Relaxed structures: PbTi2SnO6

Biaxial strain was applied to PbTi2SnO6 in the (001) plane. Positive strain is tensile. Indices refer to the conventional cell of the ordered crystal (Amm2). On the tetragonal axes of the simpler crystal in which Sn and Pb aren't told apart, (001) is of the type {001}. The atoms and the rest of the lattice relaxed, so that the only stress is the imposed one.

PbTi2SnO6 (Amm2), relaxed in mBEEF (VASP):
{"group": "Amm2", "cell": {"a": 3.793, "b": 7.559, "c": 9.793}, "sites": [["O", "2b", 0.5, 0, 0.1795], ["O", "2b", 0.5, 0, 0.6541], ["O", "4d", 0, 0.2386, 0.6669], ["O", "4e", 0.5, 0.2225, 0.8999], ["Pb", "2a", 0, 0, 0.0032], ["Sn", "2a", 0, 0, 0.5288], ["Ti", "4e", 0.5, 0.2494, 0.2271]]}

PbTi2SnO6 (Amm2), relaxed in LDA (CP2K) (doubtful: it relaxed to a cell whose proportions differ from the given one's by over 8%):
{"group": "Amm2", "cell": {"a": 3.816, "b": 7.622, "c": 8.465}, "sites": [["O", "2b", 0.5, 0, 0.1787], ["O", "2b", 0.5, 0, 0.658], ["O", "4d", 0, 0.2396, 0.669], ["O", "4e", 0.5, 0.2348, 0.9244], ["Pb", "2a", 0, 0, 0.9869], ["Sn", "2a", 0, 0, 0.5042], ["Ti", "4e", 0.5, 0.2483, 0.2194]]}

PbTi2SnO6 (Amm2), +1.2% biaxial strain in the (001) plane, relaxed in r2SCAN (our DFT code) (doubtful: two programs disagree under PBEsol):
{"group": "Amm2", "cell": {"a": 3.865, "b": 7.698, "c": 8.992}, "sites": [["O", "2b", 0.5, 0, 0.1781], ["O", "2b", 0.5, 0, 0.6552], ["O", "4d", 0, 0.2375, 0.6678], ["O", "4e", 0.5, 0.2291, 0.9137], ["Pb", "2a", 0, 0, 0.9933], ["Sn", "2a", 0, 0, 0.5175], ["Ti", "4e", 0.5, 0.2482, 0.2231]]}

PbTi2SnO6 (Amm2), +1.2% biaxial strain in the (001) plane, relaxed in PBEsol (our DFT code) (doubtful: two programs disagree under PBEsol):
{"group": "Amm2", "cell": {"a": 3.857, "b": 7.694, "c": 8.711}, "sites": [["O", "2b", 0.5, 0, 0.1786], ["O", "2b", 0.5, 0, 0.6576], ["O", "4d", 0, 0.239, 0.669], ["O", "4e", 0.5, 0.2334, 0.9195], ["Pb", "2a", 0, 0, 0.9884], ["Sn", "2a", 0, 0, 0.5103], ["Ti", "4e", 0.5, 0.248, 0.2207]]}

PbTi2SnO6 (Amm2), +1.2% biaxial strain in the (001) plane, relaxed in mBEEF (VASP):
{"group": "Amm2", "cell": {"a": 3.838, "b": 7.65, "c": 9.642}, "sites": [["O", "2b", 0.5, 0, 0.1789], ["O", "2b", 0.5, 0, 0.6545], ["O", "4d", 0, 0.2385, 0.6668], ["O", "4e", 0.5, 0.224, 0.901], ["Pb", "2a", 0, 0, 0.0044], ["Sn", "2a", 0, 0, 0.528], ["Ti", "4e", 0.5, 0.2494, 0.226]]}

PbTi2SnO6 (Amm2), +1.2% biaxial strain in the (001) plane, relaxed in LDA (CP2K) (doubtful: it relaxed to a cell whose proportions differ from the given one's by over 8%):
{"group": "Amm2", "cell": {"a": 3.862, "b": 7.711, "c": 8.211}, "sites": [["O", "2b", 0.5, 0, 0.1808], ["O", "2b", 0.5, 0, 0.6588], ["O", "4d", 0, 0.239, 0.6707], ["O", "4e", 0.5, 0.235, 0.928], ["Pb", "2a", 0, 0, 0.9836], ["Sn", "2a", 0, 0, 0.5016], ["Ti", "4e", 0.5, 0.248, 0.2156]]}

PbTi2SnO6 (Amm2), +2.4% biaxial strain in the (001) plane, relaxed in r2SCAN (our DFT code) (doubtful: two programs disagree under PBEsol):
{"group": "Amm2", "cell": {"a": 3.91, "b": 7.79, "c": 8.713}, "sites": [["O", "2b", 0.5, 0, 0.1784], ["O", "2b", 0.5, 0, 0.6564], ["O", "4d", 0, 0.2372, 0.6686], ["O", "4e", 0.5, 0.2308, 0.9174], ["Pb", "2a", 0, 0, 0.9907], ["Sn", "2a", 0, 0, 0.5154], ["Ti", "4e", 0.5, 0.2478, 0.2203]]}

PbTi2SnO6 (Amm2), +2.4% biaxial strain in the (001) plane, relaxed in PBEsol (our DFT code) (doubtful: two programs disagree under PBEsol):
{"group": "Amm2", "cell": {"a": 3.902, "b": 7.785, "c": 8.418}, "sites": [["O", "2b", 0.5, 0, 0.1798], ["O", "2b", 0.5, 0, 0.659], ["O", "4d", 0, 0.2386, 0.6704], ["O", "4e", 0.5, 0.2345, 0.9237], ["Pb", "2a", 0, 0, 0.9846], ["Sn", "2a", 0, 0, 0.5076], ["Ti", "4e", 0.5, 0.2475, 0.2171]]}

PbTi2SnO6 (Amm2), +2.4% biaxial strain in the (001) plane, relaxed in mBEEF (VASP) (doubtful: it relaxed to a cell whose proportions differ from the given one's by over 8%):
{"group": "Amm2", "cell": {"a": 3.883, "b": 7.741, "c": 9.375}, "sites": [["O", "2b", 0.5, 0, 0.1781], ["O", "2b", 0.5, 0, 0.6555], ["O", "4d", 0, 0.2385, 0.6672], ["O", "4e", 0.5, 0.2267, 0.904], ["Pb", "2a", 0, 0, 0.0034], ["Sn", "2a", 0, 0, 0.5263], ["Ti", "4e", 0.5, 0.2489, 0.2239]]}

PbTi2SnO6 (Amm2), +2.4% biaxial strain in the (001) plane, relaxed in LDA (CP2K) (doubtful: it relaxed to a cell whose proportions differ from the given one's by over 8%):
{"group": "Amm2", "cell": {"a": 3.908, "b": 7.802, "c": 8.031}, "sites": [["O", "2b", 0.5, 0, 0.1825], ["O", "2b", 0.5, 0, 0.6597], ["O", "4d", 0, 0.2388, 0.6718], ["O", "4e", 0.5, 0.2354, 0.9303], ["Pb", "2a", 0, 0, 0.9822], ["Sn", "2a", 0, 0, 0.5002], ["Ti", "4e", 0.5, 0.2478, 0.2124]]}

PbTi2SnO6 (Amm2), +3.6% biaxial strain in the (001) plane, relaxed in r2SCAN (our DFT code) (doubtful: two programs disagree under PBEsol):
{"group": "Amm2", "cell": {"a": 3.956, "b": 7.881, "c": 8.456}, "sites": [["O", "2b", 0.5, 0, 0.1788], ["O", "2b", 0.5, 0, 0.6577], ["O", "4d", 0, 0.2369, 0.6696], ["O", "4e", 0.5, 0.2325, 0.9209], ["Pb", "2a", 0, 0, 0.9884], ["Sn", "2a", 0, 0, 0.5134], ["Ti", "4e", 0.5, 0.2475, 0.2171]]}

PbTi2SnO6 (Amm2), +3.6% biaxial strain in the (001) plane, relaxed in PBEsol (our DFT code) (doubtful: two programs disagree under PBEsol):
{"group": "Amm2", "cell": {"a": 3.948, "b": 7.877, "c": 8.191}, "sites": [["O", "2b", 0.5, 0, 0.1813], ["O", "2b", 0.5, 0, 0.66], ["O", "4d", 0, 0.2383, 0.6716], ["O", "4e", 0.5, 0.2351, 0.9269], ["Pb", "2a", 0, 0, 0.9822], ["Sn", "2a", 0, 0, 0.5056], ["Ti", "4e", 0.5, 0.2472, 0.2137]]}

PbTi2SnO6 (Amm2), +3.6% biaxial strain in the (001) plane, relaxed in mBEEF (VASP) (doubtful: it relaxed to a cell whose proportions differ from the given one's by over 8%):
{"group": "Amm2", "cell": {"a": 3.929, "b": 7.831, "c": 9.221}, "sites": [["O", "2b", 0.5, 0, 0.1764], ["O", "2b", 0.5, 0, 0.6567], ["O", "4d", 0, 0.2388, 0.6673], ["O", "4e", 0.5, 0.2288, 0.9052], ["Pb", "2a", 0, 0, 0.0034], ["Sn", "2a", 0, 0, 0.5273], ["Ti", "4e", 0.5, 0.2487, 0.2224]]}

PbTi2SnO6 (Amm2), +3.6% biaxial strain in the (001) plane, relaxed in LDA (CP2K):
{"group": "Amm2", "cell": {"a": 3.953, "b": 7.894, "c": 7.902}, "sites": [["O", "2b", 0.5, 0, 0.1829], ["O", "2b", 0.5, 0, 0.6606], ["O", "4d", 0, 0.2389, 0.6723], ["O", "4e", 0.5, 0.2359, 0.9315], ["Pb", "2a", 0, 0, 0.9826], ["Sn", "2a", 0, 0, 0.5002], ["Ti", "4e", 0.5, 0.2477, 0.2097]]}

PbTi2SnO6 (Amm2), +3.6% biaxial strain in the (001) plane, other dimensions held, relaxed in r2SCAN (our DFT code) (doubtful: two programs disagree under PBEsol):
{"group": "Amm2", "cell": {"a": 3.956, "b": 7.881, "c": 9.252}, "sites": [["O", "2b", 0.5, 0, 0.1764], ["O", "2b", 0.5, 0, 0.6561], ["O", "4d", 0, 0.2381, 0.667], ["O", "4e", 0.5, 0.2279, 0.9055], ["Pb", "2a", 0, 0, 0.0043], ["Sn", "2a", 0, 0, 0.5267], ["Ti", "4e", 0.5, 0.2492, 0.2224]]}

PbTi2SnO6 (Amm2), +3.6% biaxial strain in the (001) plane, other dimensions held, relaxed in PBEsol (our DFT code) (doubtful: two programs disagree under PBEsol):
{"group": "Amm2", "cell": {"a": 3.948, "b": 7.877, "c": 9.024}, "sites": [["O", "2b", 0.5, 0, 0.1768], ["O", "2b", 0.5, 0, 0.6576], ["O", "4d", 0, 0.2398, 0.6677], ["O", "4e", 0.5, 0.2315, 0.9099], ["Pb", "2a", 0, 0, 0.001], ["Sn", "2a", 0, 0, 0.5213], ["Ti", "4e", 0.5, 0.2488, 0.2208]]}

PbTi2SnO6 (Amm2), +3.6% biaxial strain in the (001) plane, other dimensions held, relaxed in mBEEF (VASP):
{"group": "Amm2", "cell": {"a": 3.929, "b": 7.831, "c": 9.792}, "sites": [["O", "2b", 0.5, 0, 0.1759], ["O", "2b", 0.5, 0, 0.6567], ["O", "4d", 0, 0.2394, 0.6665], ["O", "4e", 0.5, 0.2259, 0.8954], ["Pb", "2a", 0, 0, 0.0128], ["Sn", "2a", 0, 0, 0.5353], ["Ti", "4e", 0.5, 0.2492, 0.2245]]}

PbTi2SnO6 (Amm2), +3.6% biaxial strain in the (001) plane, other dimensions held, relaxed in LDA (CP2K) (doubtful: it relaxed to a cell whose proportions differ from the given one's by over 8%):
{"group": "Amm2", "cell": {"a": 3.953, "b": 7.894, "c": 8.47}, "sites": [["O", "2b", 0.5, 0, 0.1761], ["O", "2b", 0.5, 0, 0.6598], ["O", "4d", 0, 0.2407, 0.6683], ["O", "4e", 0.5, 0.2367, 0.9194], ["Pb", "2a", 0, 0, 0.9966], ["Sn", "2a", 0, 0, 0.5123], ["Ti", "4e", 0.5, 0.2486, 0.2167]]}
